Relaxed structures: Im-3m Nb(100) on P21/c ZrO2(11-1)

4 cells of Nb(100) on 1 of ZrO2(11-1), with [010] along [101]; the film is strained by +3.1% and −0.6% in the plane and −1.3% along its normal. The learned potential PET-MAD placed the film on the substrate, for up to three pairs of terminations. DFT then relaxed up to 6 Å on each side of the interface, with the rest of the substrate held and the rest of the film rigid, and the same atoms of each slab alone.

The interface (Nb28O48Zr24), relaxed in r2SCAN+rVV10:
100
Lattice="6.7735 0 0 3.2502 6.5664 0 0 0 43.2" pbc="T T F"
O 4.405 2.139 7.064
O 1.409 1.271 7.511
O 6.147 4.508 7.599
O 6.006 0.114 7.992
Zr 6.158 2.23 7.955
O 3.123 4.295 8.212
Zr 4.511 5.889 8.231
Zr 3.013 2.236 8.495
Zr 7.934 5.181 8.51
O 3.235 0.074 9.026
O 7.782 3.197 9.209
O 4.978 2.363 9.561
O 4.263 6.176 10.199
O 8.239 5.456 10.591
O 2.769 2.034 10.786
Zr 6.24 6.392 11.13
O 6.053 4.342 11.279
Zr 8.021 3.399 11.367
Zr 4.729 2.778 11.553
O 6.696 1.851 11.683
Zr 9.738 6.395 11.824
O 3.222 4.189 12.147
O 4.497 0.752 12.329
O 4.926 6.53 12.707
O 7.801 3.821 13.391
O 4.98 3.032 13.769
O 9.509 6.17 13.959
Zr 2.99 3.955 14.29
O 2.789 1.919 14.446
Zr 4.752 1.017 14.554
Zr 1.475 0.35 14.712
O 6.688 6.014 14.819
Zr 6.487 3.979 14.975
O 6.742 1.763 15.306
O 4.497 4.901 15.496
O 8.45 4.113 15.874
O 4.551 1.404 16.558
O 1.73 0.616 16.936
O 6.259 3.754 17.126
Zr 6.514 1.538 17.457
O 9.563 6.069 17.613
Zr 4.752 5.167 17.72
Zr 8.249 4.5 17.878
O 3.438 3.598 17.986
Zr 3.237 1.562 18.142
O 6.742 5.913 18.473
O 1.247 2.485 18.663
O 5.2 1.696 19.041
O 4.551 5.554 19.725
O 8.497 4.766 20.105
O 3.002 1.333 20.287
Zr 6.506 5.688 20.645
Zr 1.496 2.759 20.875
O 6.311 3.652 20.851
Zr 4.981 2.049 21.029
O 6.956 1.184 21.139
Zr 3.241 5.723 21.328
O 3.485 3.495 21.606
O 4.763 0.048 21.851
O 5.235 5.901 22.254
O 8.13 3.085 22.929
O 5.117 2.277 23.176
O 2.999 5.435 23.434
Zr 3.256 3.254 23.741
Zr 5.156 0.301 24.172
Zr 6.554 3.243 24.292
Zr 5.019 6.268 24.313
O 3.193 1.216 24.382
O 7.129 1.208 24.549
O 7.098 5.249 24.509
O 4.739 4.26 24.8
O 2.314 3.334 25.797
Nb 3.646 1.593 26.539
Nb 7.362 4.852 26.633
Nb 7.103 1.532 26.663
Nb 3.707 4.768 26.653
Nb 5.524 3.231 28.139
Nb 5.441 6.504 28.087
Nb 8.801 6.51 28.13
Nb 2.134 3.181 28.225
Nb 3.853 1.588 29.784
Nb 7.23 1.585 29.784
Nb 3.836 4.871 29.802
Nb 7.205 4.888 29.812
Nb 2.16 3.248 31.416
Nb 5.547 3.248 31.416
Nb 5.479 6.531 31.416
Nb 8.865 6.531 31.416
Nb 3.889 1.607 33.058
Nb 7.275 1.607 33.058
Nb 3.82 4.891 33.058
Nb 7.207 4.891 33.058
Nb 2.158 3.246 34.706
Nb 5.545 3.246 34.706
Nb 5.476 6.529 34.706
Nb 8.863 6.529 34.706
Nb 3.883 1.601 36.142
Nb 7.27 1.601 36.142
Nb 3.814 4.884 36.142
Nb 7.201 4.884 36.142

The strained slab of Im-3m Nb(100) alone (Nb28), relaxed in r2SCAN+rVV10:
28
Lattice="6.7735 0 0 3.2502 6.5664 0 0 0 23.04" pbc="T T F"
Nb 3.903 1.568 6.822
Nb 7.29 1.568 6.823
Nb 3.829 4.848 6.823
Nb 7.218 4.849 6.823
Nb 2.177 3.212 8.23
Nb 5.564 3.213 8.229
Nb 5.495 6.495 8.227
Nb 8.882 6.496 8.228
Nb 3.909 1.574 9.873
Nb 7.296 1.573 9.873
Nb 3.839 4.857 9.874
Nb 7.226 4.857 9.874
Nb 2.185 3.218 11.518
Nb 5.572 3.218 11.518
Nb 5.503 6.501 11.518
Nb 8.89 6.501 11.518
Nb 3.913 1.577 13.159
Nb 7.3 1.577 13.159
Nb 3.845 4.86 13.159
Nb 7.232 4.86 13.159
Nb 2.183 3.215 14.808
Nb 5.569 3.215 14.808
Nb 5.501 6.499 14.808
Nb 8.888 6.499 14.808
Nb 3.907 1.571 16.244
Nb 7.294 1.571 16.244
Nb 3.839 4.854 16.244
Nb 7.226 4.854 16.244
